Relaxed point defects in Cs3Ga3Te2S4 (C2/c)

Each is one defect in a periodic cell, named by the atoms that it adds and removes. Nearby atoms may have rearranged, and its site needn't be the most stable one. Unless it was free, the lattice is the bulk crystal's, which may come from another functional.

Cs in place of one S atom (Cs19Ga18S23Te12, charge +2, atomic moments summing to 0.5 μB), loosely relaxed in r2SCAN:
72
Lattice="0 12.8717 0 11.5546 6.4358 -0.0019 -0.3534 0 -17.1842" pbc="T T T"
Te 1.101 1.415 -16.628
Te 4.65 8.037 -16.565
Te 8.135 14.396 -16.319
Cs 6.993 5.274 -15.814
Cs 10.511 11.163 -15.74
Ga 2.847 6.406 -15.571
Ga 10.727 6.422 -15.553
Cs 2.298 10.772 -15.525
Ga 6.721 12.352 -15.496
Cs 4.371 15.263 -14.999
S 1.018 7.549 -14.794
S 9.124 7.819 -14.713
S 7.412 11.035 -13.745
S 3.33 5.263 -13.617
S 11.098 18.109 -13.616
Ga 5.748 12.393 -13.024
Ga 1.545 6.5 -12.834
Ga 9.36 6.523 -12.829
Cs 0.958 2.146 -12.734
Cs 5.275 8.26 -12.709
Cs 9.478 14.96 -12.713
S 3.725 11.669 -12.37
S 7.53 5.34 -12.139
S -0.239 5.34 -12.017
S 6.128 13.97 -11.471
S 2.113 7.647 -10.945
S 9.867 7.574 -10.86
Ga 4.32 12.902 -10.469
Cs 4.495 4.731 -10.141
Ga 0.402 6.394 -10.066
Ga 8.072 6.358 -10.131
Cs 0.691 11.036 -10.073
Cs 8.461 10.962 -10.132
Te 2.515 1.573 -9.391
Te 6.274 7.923 -9.036
Te 10.128 14.319 -8.951
Te 4.846 11.403 -8.354
Te 8.626 17.679 -8.092
Te 0.977 4.833 -8.022
Ga 3.012 12.936 -7.264
Ga 6.853 6.378 -6.983
Cs 10.48 8.129 -6.988
Cs 2.788 8.192 -6.954
Ga 10.719 12.801 -6.878
Cs 6.724 14.567 -6.846
S 1.283 11.709 -6.376
S 5.159 5.152 -6.053
S 9.031 11.581 -5.92
S 3.575 14.076 -5.359
S 7.503 7.565 -5.12
S 11.359 13.978 -4.999
Cs 5.713 10.779 -4.502
Ga 1.885 12.804 -4.458
Cs 1.916 4.485 -4.329
Cs 9.632 17.338 -4.306
Ga 5.784 6.352 -4.215
Ga 9.589 12.836 -4.095
S 0.228 1.191 -3.467
S 4.047 7.612 -3.403
S 7.866 14.173 -3.351
S 2.501 11.615 -2.602
S 6.418 5.307 -2.275
Cs 4.683 14.728 -2.159
S 10.066 11.839 -2.08
Cs 8.724 8.354 -1.823
Cs 1.025 8.213 -1.694
Ga 0.858 12.855 -1.619
Ga 4.629 6.495 -1.49
Ga 8.22 13.015 -1.413
Te 6.28 11.409 -0.577
Te 2.833 4.855 -0.49
Te 10.581 17.767 -0.485

Cs in place of one Te atom (Cs19Ga18S24Te11, charge +1), relaxed in r2SCAN:
72
Lattice="0 12.8717 0 11.5546 6.4358 -0.0019 -0.3534 0 -17.1842" pbc="T T T"
Te 4.68 7.866 -16.699
Te 8.34 14.369 -16.602
Ga 10.661 6.354 -16.069
Cs 1.871 2.203 -15.901
Ga 2.743 6.371 -15.765
Cs 6.547 4.742 -15.607
Cs 2.633 10.904 -15.585
Ga 6.539 12.765 -15.6
Cs 10.139 11.249 -15.506
S 9.121 7.823 -15.147
S 1.075 7.626 -14.834
S 4.819 14.004 -14.687
S 3.184 4.999 -13.959
S -0.245 11.919 -13.996
S 7.071 11.599 -13.681
Ga 9.523 6.685 -13.196
Ga 1.602 6.377 -12.996
Cs 5.326 8.459 -12.91
Cs 9.403 14.996 -12.95
Ga 5.394 12.873 -12.775
S 7.73 5.45 -12.392
Cs 1.566 2.113 -12.14
S -0.21 5.268 -12.141
S 3.642 11.699 -11.882
S 9.963 7.754 -11.206
S 2.313 7.432 -11.104
S 6.011 14.007 -10.885
Ga 8.224 6.507 -10.402
Cs 4.716 4.59 -10.223
Ga 0.485 6.367 -10.231
Cs 0.673 11.116 -10.213
Cs 8.396 11.14 -10.217
Ga 4.306 12.773 -9.956
Te 6.354 7.998 -9.299
Te 10.267 14.412 -9.176
Te 2.584 14.337 -8.725
Te 8.687 17.801 -8.314
Te 0.955 4.828 -8.153
Te 4.8 11.22 -7.881
Ga 6.886 6.487 -7.205
Ga 10.716 12.855 -7.087
Cs 2.759 8.12 -6.968
Cs 6.595 14.638 -6.939
Cs 10.556 8.157 -6.821
Ga 3.029 12.75 -6.659
S 5.136 5.266 -6.349
S 8.961 11.661 -6.239
S 1.279 11.651 -5.693
S 7.489 7.579 -5.273
S 11.327 13.966 -5.173
S 3.693 13.932 -4.803
Cs 9.497 17.287 -4.453
Cs 1.876 4.384 -4.437
Ga 5.703 6.405 -4.449
Cs 5.917 10.836 -4.301
Ga 9.568 12.766 -4.322
Ga 1.896 12.86 -3.824
S 4.02 7.715 -3.585
S 7.878 14.069 -3.483
S 0.253 1.34 -2.975
S 6.219 5.252 -2.544
S 10.051 11.608 -2.413
Cs 0.865 8.399 -1.878
S 2.414 11.799 -1.854
Cs 5.035 14.837 -1.773
Ga 4.516 6.51 -1.708
Cs 8.515 8.162 -1.685
Ga 8.338 12.86 -1.568
Ga 0.476 12.812 -1.126
Te 2.48 5.071 -0.797
Te 9.986 17.541 -0.735
Te 6.432 11.327 -0.572

Cs in place of one Te atom (Cs19Ga18S24Te11, charge +3), relaxed in r2SCAN:
72
Lattice="0 12.8717 0 11.5546 6.4358 -0.0019 -0.3534 0 -17.1842" pbc="T T T"
Te 8.296 14.45 -16.681
Te 4.797 7.706 -16.522
Cs 1.662 1.988 -16.1
Ga 2.694 6.302 -15.813
Ga 6.443 12.85 -15.691
Cs 10.14 11.363 -15.581
Ga 10.295 18.644 -15.503
Cs 2.783 10.752 -15.345
Cs 6.119 4.377 -15.19
S 1.003 7.625 -15.04
S 9.77 7.789 -14.813
S 4.657 14.005 -14.81
S 2.887 4.9 -14.005
S 7.006 11.712 -13.774
S 10.997 17.632 -13.704
Ga 1.431 6.464 -13.109
Ga 5.306 12.96 -12.865
Ga 9.659 6.502 -12.836
Cs 5.358 8.585 -12.745
Cs 8.999 14.805 -12.724
S 7.61 5.668 -12.321
S 11.15 11.902 -12.171
Cs 1.477 2.381 -12.093
S 3.564 11.809 -11.95
S 2.239 7.541 -11.272
S 5.93 14.149 -11.013
S 10.211 7.46 -10.891
Ga 0.452 6.508 -10.283
Ga 8.211 6.502 -10.251
Cs 8.349 11.314 -10.103
Cs 4.646 4.745 -10.043
Cs 0.85 11.029 -9.967
Ga 4.277 12.888 -10.044
Te 6.489 8.115 -9.169
Te 10.292 14.502 -9.075
Te 2.596 1.559 -8.761
Te 1.031 4.921 -8.269
Te 8.564 17.695 -8.28
Te 4.876 11.274 -8.032
Ga 6.914 6.495 -7.126
Cs 10.498 8.213 -7.127
Ga 10.811 12.869 -7.077
Cs 6.612 14.636 -6.962
Cs 2.848 8.202 -6.873
Ga 3.115 12.772 -6.816
S 5.127 5.356 -6.249
S 9.092 11.615 -6.235
S 1.382 11.573 -5.903
S 7.618 7.569 -5.231
S 11.444 13.907 -5.122
S 3.729 13.922 -4.891
Cs 9.561 17.179 -4.673
Cs 2.022 4.419 -4.607
Ga 5.81 6.461 -4.365
Cs 6.028 10.864 -4.45
Ga 9.652 12.728 -4.316
Ga 1.95 12.809 -4.096
S 7.942 14.065 -3.561
S 0.059 1.179 -3.405
S 4.195 7.797 -3.42
S 6.404 5.273 -2.503
S 10.051 11.607 -2.353
S 2.297 11.758 -2.019
Cs 5.116 14.928 -1.865
Cs 0.83 8.188 -1.772
Cs 8.371 8.33 -1.802
Ga 0.278 12.567 -1.823
Ga 4.685 6.481 -1.618
Ga 8.31 12.888 -1.621
Te 2.612 4.983 -0.876
Te 6.337 11.417 -0.646
Te 10.008 17.737 -0.58

Cs in place of one Te atom (Cs19Ga18S24Te11, charge -1), loosely relaxed in r2SCAN:
72
Lattice="0 12.8717 0 11.5546 6.4358 -0.0019 -0.3534 0 -17.1842" pbc="T T T"
Te 8.564 14.415 -16.679
Te 4.546 8.15 -16.606
Cs 2.334 2.527 -15.821
Cs 6.909 5.03 -15.8
Ga 2.667 6.591 -15.711
Ga 6.757 12.786 -15.673
Cs 2.137 11.026 -15.531
Cs 10.198 11.011 -15.53
Ga 10.902 6.915 -15.392
S 0.886 7.643 -14.752
S 5.046 14.003 -14.782
S 8.722 7.786 -14.535
S 3.308 5.281 -13.919
S 7.276 11.608 -13.757
S 10.971 18.039 -13.408
Ga 1.567 6.437 -12.951
Cs 5.57 8.373 -12.88
Ga 5.52 12.805 -12.908
Cs 9.185 14.933 -12.926
Ga 9.246 6.452 -12.805
Cs 1.053 1.724 -12.388
S -0.125 5.122 -12.122
S 7.42 5.214 -12.069
S 3.756 11.589 -12.102
S 2.193 7.49 -11.032
S 6.075 13.949 -11.013
S 9.681 7.568 -10.788
Cs 4.398 4.488 -10.515
Ga 0.434 6.28 -10.213
Cs 8.292 10.921 -10.241
Ga 4.335 12.723 -10.184
Ga 7.986 6.229 -10.098
Cs 0.738 10.883 -10.139
Te 10.097 14.243 -9.249
Te 6.082 7.686 -9.051
Te 2.528 14.282 -9.107
Te 0.979 4.812 -8.103
Te 4.884 11.205 -8.108
Te 8.629 17.591 -8.031
Cs 10.517 8.028 -7.051
Ga 10.675 12.822 -7.113
Ga 6.81 6.27 -6.961
Ga 3.038 12.74 -7.039
Cs 6.622 14.544 -6.958
Cs 2.82 8.085 -6.892
S 1.32 11.5 -6.243
S 8.962 11.611 -6.205
S 5.127 5.071 -5.972
S 11.269 14.043 -5.264
S 3.601 13.988 -5.231
S 7.483 7.513 -5.138
Cs 1.715 4.289 -4.374
Ga 9.566 12.808 -4.356
Cs 5.663 10.911 -4.32
Ga 1.832 12.726 -4.32
Ga 5.731 6.375 -4.21
Cs 9.646 17.447 -4.153
S 0.101 1.154 -3.721
S 4.047 7.766 -3.514
S 7.88 14.101 -3.5
S 2.595 11.648 -2.529
S 10.17 11.71 -2.457
S 6.226 5.359 -2.216
Cs 0.821 8.609 -1.964
Cs 4.804 14.644 -2.023
Cs 8.81 8.276 -1.852
Ga 4.492 6.695 -1.556
Ga 8.429 12.918 -1.594
Ga 1.119 13.432 -1.402
Te 2.374 5.351 -0.778
Te 6.586 11.335 -0.61
Te 10.665 18.14 -0.382

Cs in place of one Te atom (Cs19Ga18S24Te11, charge +2, atomic moments summing to 0.5 μB), loosely relaxed in r2SCAN:
72
Lattice="0 12.8717 0 11.5546 6.4358 -0.0019 -0.3534 0 -17.1842" pbc="T T T"
Te 8.3 14.383 -16.672
Te 4.755 7.733 -16.632
Cs 1.637 2.115 -15.89
Ga 10.535 18.868 -15.94
Ga 2.712 6.322 -15.808
Ga 6.468 12.817 -15.643
Cs 2.747 10.825 -15.501
Cs 10.136 11.328 -15.547
Cs 6.239 4.459 -15.376
S 9.52 7.824 -15.067
S 1.032 7.634 -14.994
S 4.719 14.033 -14.761
S 3.017 4.979 -13.961
S 11.18 17.913 -13.991
S 7.042 11.721 -13.704
Ga 1.492 6.476 -13.076
Ga 9.648 6.552 -13.126
Cs 5.354 8.539 -12.861
Ga 5.344 12.983 -12.806
Cs 9.178 14.954 -12.84
S 7.68 5.571 -12.428
S 11.205 11.892 -12.172
Cs 1.591 2.414 -11.993
S 3.611 11.812 -11.9
S 2.268 7.543 -11.217
S 10.194 7.507 -11.125
S 5.957 14.146 -10.93
Ga 8.273 6.487 -10.397
Ga 0.462 6.502 -10.272
Cs 8.315 11.355 -10.174
Cs 4.685 4.738 -10.077
Cs 0.796 11.086 -10.103
Ga 4.297 12.866 -9.968
Te 6.536 8.09 -9.273
Te 10.299 14.507 -9.093
Te 2.638 14.405 -8.636
Te 1.007 4.912 -8.253
Te 8.598 17.738 -8.336
Te 4.809 11.243 -7.94
Ga 6.912 6.51 -7.198
Cs 10.449 8.229 -7.18
Ga 10.762 12.862 -7.086
Cs 2.742 8.214 -6.874
Cs 6.567 14.653 -6.902
Ga 3.057 12.738 -6.653
S 5.096 5.373 -6.365
S 9.01 11.643 -6.275
S 1.246 11.673 -5.754
S 7.567 7.566 -5.267
S 11.382 13.895 -5.13
S 3.735 13.806 -4.724
Cs 2.009 4.327 -4.561
Cs 9.535 17.247 -4.563
Ga 5.739 6.447 -4.449
Cs 6.01 10.813 -4.361
Ga 9.586 12.721 -4.332
Ga 1.909 12.749 -3.835
S 4.092 7.753 -3.521
S 7.897 14.05 -3.522
S 0.305 1.252 -2.875
S 6.278 5.224 -2.597
S 10.004 11.55 -2.41
S 2.297 11.488 -1.925
Cs 0.736 8.167 -1.78
Ga 4.6 6.477 -1.698
Cs 8.461 8.204 -1.733
Cs 5.066 14.863 -1.745
Ga 8.296 12.832 -1.61
Ga 0.422 12.54 -1.262
Te 2.569 4.99 -0.851
Te 9.844 17.546 -0.707
Te 6.364 11.354 -0.587

Ga in place of one S atom (Cs18Ga19S23Te12, charge +1), relaxed in r2SCAN:
72
Lattice="0 12.8717 0 11.5546 6.4358 -0.0019 -0.3534 0 -17.1842" pbc="T T T"
Te 1.107 1.346 -16.642
Te 4.646 8.007 -16.637
Te 8.308 14.397 -16.336
Ga 5.078 14.349 -15.709
Cs 6.694 5.015 -15.568
Ga 2.815 6.4 -15.611
Ga 10.676 6.394 -15.602
Cs 10.516 11.049 -15.559
Cs 2.363 10.788 -15.442
Ga 6.89 12.433 -15.275
S 9.029 7.747 -14.789
S 1.037 7.556 -14.735
S 3.383 5.208 -13.733
S 11.097 18.092 -13.666
S 7.494 11.211 -13.534
Ga 5.66 12.812 -13.144
Cs 1.405 2.026 -12.87
Ga 9.406 6.556 -12.869
Ga 1.651 6.435 -12.835
Cs 5.359 8.389 -12.783
Cs 9.459 14.887 -12.704
S 3.754 11.815 -12.354
S 7.605 5.359 -12.114
S -0.096 5.237 -11.971
S 6.144 14.073 -11.3
S 2.227 7.587 -10.939
S 9.963 7.635 -10.934
Ga 4.363 12.927 -10.412
Cs 4.619 4.671 -10.292
Ga 8.179 6.432 -10.154
Cs 0.764 11.085 -10.195
Ga 0.489 6.371 -10.058
Cs 8.461 11.07 -10.125
Te 2.548 1.603 -9.306
Te 6.338 7.964 -9.093
Te 10.251 14.384 -8.959
Te 4.796 11.37 -8.3
Te 8.668 17.741 -8.09
Te 0.959 4.842 -7.96
Ga 2.976 12.921 -7.226
Ga 6.857 6.432 -7.017
Cs 2.732 8.227 -6.965
Cs 10.452 8.18 -6.958
Cs 6.627 14.628 -6.977
Ga 10.683 12.824 -6.87
S 1.209 11.729 -6.367
S 5.127 5.212 -6.145
S 8.895 11.665 -6.019
S 3.55 14.044 -5.314
S 7.466 7.591 -5.117
S 11.258 13.934 -4.928
Cs 5.685 10.875 -4.38
Ga 1.823 12.8 -4.439
Cs 1.881 4.486 -4.325
Ga 5.714 6.382 -4.273
Cs 9.596 17.346 -4.32
Ga 9.428 12.813 -4.114
S 3.976 7.653 -3.473
S 0.181 1.201 -3.446
S 7.734 14.188 -3.349
S 2.42 11.575 -2.607
S 6.275 5.287 -2.344
S 9.763 11.699 -2.128
Cs 4.514 14.908 -2.145
Cs 0.907 8.246 -1.677
Ga 4.503 6.502 -1.557
Cs 8.553 8.24 -1.647
Ga 0.79 12.828 -1.606
Ga 8.1 13.071 -1.397
Te 2.619 4.967 -0.561
Te 10.446 17.779 -0.519
Te 6.015 11.781 -0.322

Ga in place of one S atom (Cs18Ga19S23Te12, charge +3), relaxed in r2SCAN:
72
Lattice="0 12.8717 0 11.5546 6.4358 -0.0019 -0.3534 0 -17.1842" pbc="T T T"
Te 4.718 8.08 -16.824
Te 8.668 14.616 -16.38
Te 0.684 1.129 -16.266
Ga 2.732 6.722 -15.845
Cs 5.889 4.535 -15.686
Cs 10.398 11.127 -15.707
Cs 3.16 11.283 -15.653
Ga 10.466 18.619 -15.747
Ga 10.73 16.123 -15.446
Ga 6.796 12.925 -15.34
S 8.523 6.791 -15.194
S 1.048 8.246 -14.971
S 5.035 14.183 -14.658
S 3.054 5.717 -13.839
S 7.153 11.722 -13.462
Ga 8.659 6.469 -13.053
Ga 1.357 6.939 -12.97
Cs 1.79 2.361 -12.678
Ga 5.377 13.005 -12.719
Cs 5.043 8.589 -12.647
Cs 8.734 14.925 -12.434
S 11.147 12.152 -12.274
S 7.107 5.298 -12.037
S 3.531 11.869 -12.029
S 9.931 7.263 -11.466
S 1.968 7.943 -11.039
S 5.836 14.195 -10.828
Ga 8.148 6.369 -10.215
Ga 0.269 6.615 -10.238
Cs 8.346 11.224 -10.06
Ga 4.135 12.884 -10.042
Cs 0.724 11.064 -9.873
Cs 4.525 4.645 -9.724
Te 6.516 8.059 -9.111
Te 10.041 14.471 -8.987
Te 2.307 1.494 -8.929
Te 0.871 4.942 -8.309
Te 4.83 11.331 -8.054
Te 8.796 17.833 -8.145
Ga 7 6.498 -7.038
Cs 2.881 8.155 -6.985
Ga 10.72 12.878 -7.017
Ga 3.045 12.858 -6.906
Cs 6.719 14.595 -6.841
Cs 10.605 8.26 -6.68
S 5.277 5.198 -6.251
S 9.069 11.652 -6.004
S 1.409 11.586 -5.936
S -0.074 7.579 -5.179
S 7.593 7.534 -5.084
S 3.729 14.042 -5.061
Cs 9.741 17.243 -4.591
Cs 2.033 4.459 -4.446
Ga 5.836 6.283 -4.322
Cs 5.821 10.803 -4.274
Ga 9.761 12.866 -4.204
Ga 2.056 12.801 -4.118
S 4.087 7.552 -3.583
S 8.096 14.212 -3.329
S 0.363 1.191 -3.203
S 6.301 5.153 -2.388
S 10.412 11.827 -2.262
S 2.764 11.713 -2.214
Cs 1.24 8.284 -2.026
Cs 4.887 14.692 -1.778
Cs 8.682 8.05 -1.671
Ga 4.573 6.437 -1.643
Ga 8.705 13.07 -1.481
Ga 0.91 12.757 -1.425
Te 10.507 17.459 -0.931
Te 2.635 4.972 -0.538
Te 6.952 11.527 -0.342

Ga in place of one S atom (Cs18Ga19S23Te12, charge -1), relaxed in r2SCAN:
72
Lattice="0 12.8717 0 11.5546 6.4358 -0.0019 -0.3534 0 -17.1842" pbc="T T T"
Te 4.562 7.996 -16.665
Te 0.929 1.481 -16.627
Te 7.957 14.443 -16.501
Cs 10.125 11.167 -15.658
Cs 6.63 5.026 -15.585
Ga 2.775 6.362 -15.646
Ga 10.613 6.411 -15.592
Ga 6.176 12.387 -15.566
Cs 2.521 10.992 -15.49
Ga 5.004 14.59 -15.178
S 1.001 7.569 -14.812
S 8.949 7.723 -14.732
S 3.364 5.248 -13.729
S 7.254 11.515 -13.654
S 11.113 18.084 -13.689
Ga 5.724 13.321 -13
Cs 1.489 2.059 -12.85
Ga 1.622 6.478 -12.898
Ga 9.414 6.507 -12.857
Cs 9.271 14.784 -12.914
Cs 5.369 8.578 -12.847
S 3.766 12.059 -12.248
S 7.631 5.292 -12.092
S -0.106 5.256 -12.023
S 2.221 7.63 -11.009
S 9.983 7.587 -10.922
S 6.294 14.028 -10.734
Cs 4.629 4.578 -10.353
Cs 0.85 11.059 -10.281
Cs 8.375 11.083 -10.312
Ga 4.387 12.931 -10.254
Ga 8.196 6.381 -10.152
Ga 0.49 6.407 -10.127
Te 2.516 1.58 -9.138
Te 6.334 7.922 -9.142
Te 10.216 14.391 -9.087
Te 4.708 11.255 -8.183
Te 8.693 17.729 -8.061
Te 1.026 4.921 -8.014
Ga 2.972 12.879 -7.089
Ga 6.847 6.412 -7.047
Cs 10.502 8.189 -7.013
Ga 10.734 12.906 -6.962
Cs 6.627 14.551 -7.038
Cs 2.769 8.195 -6.899
S 5.117 5.196 -6.178
S 1.201 11.697 -6.223
S 9.076 11.633 -6.031
S 7.435 7.599 -5.164
S 3.592 14.003 -5.173
S 11.292 14.129 -5.089
Cs 5.695 10.897 -4.409
Cs 1.806 4.449 -4.279
Ga 5.698 6.366 -4.304
Ga 1.849 12.785 -4.324
Cs 9.505 17.284 -4.268
Ga 9.586 12.887 -4.171
S 3.951 7.606 -3.49
S 0.158 1.186 -3.435
S 7.766 14.052 -3.439
S 6.285 5.258 -2.395
S 2.418 11.613 -2.447
S 10.231 11.94 -2.2
Cs 8.698 8.113 -1.796
Cs 4.765 14.566 -1.665
Ga 4.507 6.45 -1.576
Cs 0.969 8.249 -1.575
Ga 0.727 12.861 -1.544
Ga 8.253 12.906 -1.462
Te 6.648 10.999 -0.758
Te 2.672 4.873 -0.58
Te 10.438 17.738 -0.486

Ga in place of one S atom (Cs18Ga19S23Te12, charge -3), relaxed in r2SCAN:
72
Lattice="0 12.8717 0 11.5546 6.4358 -0.0019 -0.3534 0 -17.1842" pbc="T T T"
Te 0.867 1.523 -16.801
Te 4.732 7.957 -16.645
Te 8.695 14.497 -16.552
Ga 2.829 6.414 -15.632
Cs 2.753 11.132 -15.602
Ga 6.817 12.94 -15.574
Cs 6.655 4.769 -15.517
Cs 10.415 11.114 -15.485
Ga 10.727 19.001 -15.449
S 8.925 7.586 -14.832
S 1.113 7.688 -14.789
S 5.097 14.163 -14.648
S 3.36 5.229 -13.716
S 7.379 11.715 -13.681
Ga -0.049 11.192 -13.464
Cs 5.924 8.462 -13.05
Cs 1.536 1.917 -12.997
Ga 9.482 6.184 -12.908
Ga 1.657 6.543 -12.898
Ga 5.618 12.901 -12.822
Cs 8.999 14.989 -12.684
S -0.085 5.26 -12.078
S 7.314 5.363 -12.075
S 3.909 11.593 -12.074
S 9.789 7.675 -10.958
S 2.221 7.608 -10.947
S 6.154 13.992 -10.872
Cs 4.447 4.704 -10.301
Cs 8.452 11.015 -10.264
Ga 0.455 6.395 -10.15
Ga 8.038 6.473 -10.239
Ga 4.348 12.776 -10.153
Cs 0.806 10.973 -10.025
Te 2.476 1.525 -9.238
Te 6.189 8.004 -9.113
Te 10.126 14.361 -9.101
Te 8.562 4.887 -8.162
Te 0.98 4.853 -8.041
Te 4.809 11.325 -7.987
Ga 6.781 6.471 -7.07
Cs 10.426 8.142 -7.147
Ga 2.97 12.955 -7.083
Ga 10.693 12.865 -7.015
Cs 6.598 14.629 -6.972
Cs 2.774 8.152 -6.919
S 1.195 11.734 -6.28
S 5.044 5.255 -6.179
S 8.95 11.651 -6.128
S 7.419 7.619 -5.173
S 3.508 14.137 -5.181
S 11.271 14.065 -5.123
Ga 1.774 12.858 -4.367
Cs 9.448 17.389 -4.378
Cs 1.649 4.406 -4.268
Ga 5.674 6.413 -4.307
Ga 9.517 12.852 -4.266
Cs 5.751 10.893 -4.224
S 0.024 1.187 -3.551
S 3.974 7.713 -3.482
S 7.793 14.136 -3.484
S 2.415 11.688 -2.53
S 6.238 5.264 -2.427
S 10.108 11.744 -2.37
Cs 0.888 8.258 -1.707
Cs 4.649 14.67 -1.676
Ga 4.498 6.5 -1.571
Ga 0.625 12.867 -1.621
Ga 8.388 13.044 -1.499
Cs 8.755 8.26 -1.213
Te 10.341 17.723 -0.785
Te 2.628 4.948 -0.615
Te 6.535 11.444 -0.489

Ga in place of one S atom (Cs18Ga19S23Te12, charge +2, atomic moments summing to 0.6 μB), loosely relaxed in r2SCAN:
72
Lattice="0 12.8717 0 11.5546 6.4358 -0.0019 -0.3534 0 -17.1842" pbc="T T T"
Te 4.741 8.016 -16.739
Te 0.82 1.507 -16.458
Te 8.547 14.492 -16.482
Ga 2.801 6.597 -15.739
Cs 2.922 11.228 -15.699
Cs 6.146 4.582 -15.576
Cs 10.327 11.145 -15.63
Ga 10.644 6.183 -15.525
Ga 6.697 12.864 -15.488
Ga 10.657 16.264 -15.202
S 8.639 7.303 -15.06
S 1.044 7.968 -14.966
S 4.919 14.108 -14.785
S 3.198 5.56 -13.746
S 7.083 11.672 -13.582
Ga 8.804 6.651 -13.01
Ga 1.446 6.803 -12.974
Cs 1.813 2.306 -12.756
Cs 5.123 8.566 -12.781
Ga 5.323 12.97 -12.843
Cs 8.799 14.714 -12.503
S 11.261 11.98 -12.206
S 7.382 5.247 -12.088
S 3.511 11.812 -12.073
S 9.965 7.443 -11.324
S 2.016 7.869 -11.048
S 5.799 14.178 -10.964
Ga 8.22 6.362 -10.187
Ga 0.331 6.563 -10.217
Cs 8.413 11.103 -10.158
Ga 4.14 12.867 -10.111
Cs 0.669 11.054 -10.015
Cs 4.486 4.687 -9.938
Te 6.461 8.001 -9.18
Te 2.313 1.479 -8.983
Te 10.051 14.434 -9.033
Te 0.943 4.954 -8.226
Te 4.868 11.368 -8.084
Te 8.844 17.863 -8.076
Ga 6.976 6.521 -7.049
Ga 10.724 12.89 -7.012
Cs 2.876 8.192 -6.947
Ga 3.038 12.862 -6.931
Cs 6.716 14.647 -6.836
Cs 10.632 8.27 -6.675
S 5.245 5.246 -6.256
S 9.07 11.628 -6.063
S 1.394 11.585 -5.981
S 7.541 7.612 -5.119
S 11.408 14.034 -5.146
S 3.674 14.052 -5.068
Cs 1.955 4.453 -4.375
Cs 9.668 17.302 -4.371
Ga 5.808 6.341 -4.328
Cs 5.809 10.874 -4.267
Ga 9.698 12.823 -4.224
Ga 2.006 12.787 -4.143
S 4.06 7.572 -3.521
S 7.982 14.109 -3.383
S 0.262 1.137 -3.269
S 6.355 5.199 -2.422
S 10.314 11.753 -2.295
S 2.689 11.719 -2.228
Cs 1.124 8.222 -1.865
Cs 4.883 14.688 -1.679
Ga 4.609 6.428 -1.608
Cs 8.7 8.114 -1.628
Ga 8.564 12.967 -1.505
Ga 0.893 12.851 -1.405
Te 10.579 17.571 -0.611
Te 2.725 4.92 -0.524
Te 6.787 11.378 -0.442

Ga in place of one S atom (Cs18Ga19S23Te12, charge -2, atomic moments summing to 0.3 μB), relaxed in r2SCAN:
72
Lattice="0 12.8717 0 11.5546 6.4358 -0.0019 -0.3534 0 -17.1842" pbc="T T T"
Te 0.889 1.553 -16.83
Te 4.715 7.967 -16.659
Te 8.643 14.439 -16.606
Ga 2.853 6.408 -15.632
Cs 2.735 11.176 -15.593
Ga 6.78 12.929 -15.56
Cs 6.706 4.798 -15.51
Cs 10.412 11.052 -15.49
Ga 10.711 6.159 -15.448
S 1.136 7.646 -14.806
S 8.936 7.639 -14.816
S 5.082 14.163 -14.649
S 3.394 5.229 -13.743
S 7.367 11.729 -13.685
Ga -0.136 11.137 -13.525
Cs 1.42 1.877 -12.97
Cs 5.906 8.424 -13.022
Ga 9.544 6.267 -12.883
Ga 1.679 6.52 -12.906
Ga 5.604 12.917 -12.81
Cs 9.062 14.931 -12.733
S -0.078 5.26 -12.074
S 7.392 5.348 -12.066
S 3.906 11.607 -12.033
S 2.247 7.584 -10.954
S 9.778 7.745 -10.885
S 6.145 14.012 -10.866
Cs 4.504 4.661 -10.323
Ga 0.483 6.385 -10.165
Ga 8.055 6.477 -10.233
Cs 8.419 11.021 -10.228
Cs 0.775 11.005 -10.078
Ga 4.363 12.788 -10.132
Te 2.492 1.518 -9.223
Te 6.17 7.984 -9.125
Te 10.179 14.357 -9.113
Te 8.561 4.886 -8.142
Te 0.96 4.865 -8.045
Te 4.815 11.339 -7.978
Ga 6.771 6.471 -7.076
Cs 10.416 8.138 -7.128
Ga 2.957 12.944 -7.071
Ga 10.682 12.868 -7.017
Cs 6.588 14.663 -6.957
Cs 2.771 8.172 -6.942
S 1.198 11.721 -6.277
S 5.048 5.24 -6.183
S 8.937 11.666 -6.151
S 7.396 7.632 -5.184
S 3.5 14.134 -5.19
S 11.256 14.059 -5.135
Ga 1.77 12.852 -4.361
Cs 9.453 17.427 -4.379
Cs 1.693 4.418 -4.261
Ga 5.671 6.404 -4.318
Ga 9.51 12.843 -4.274
Cs 5.716 10.883 -4.232
S 0.024 1.185 -3.549
S 3.953 7.683 -3.489
S 7.785 14.107 -3.447
S 2.412 11.686 -2.524
S 6.245 5.267 -2.43
S 10.091 11.725 -2.374
Cs 0.923 8.306 -1.668
Cs 4.635 14.682 -1.678
Ga 4.517 6.506 -1.585
Ga 0.623 12.87 -1.613
Ga 8.38 12.992 -1.517
Cs 8.769 8.262 -1.259
Te 10.333 17.736 -0.751
Te 2.665 4.965 -0.59
Te 6.529 11.452 -0.478
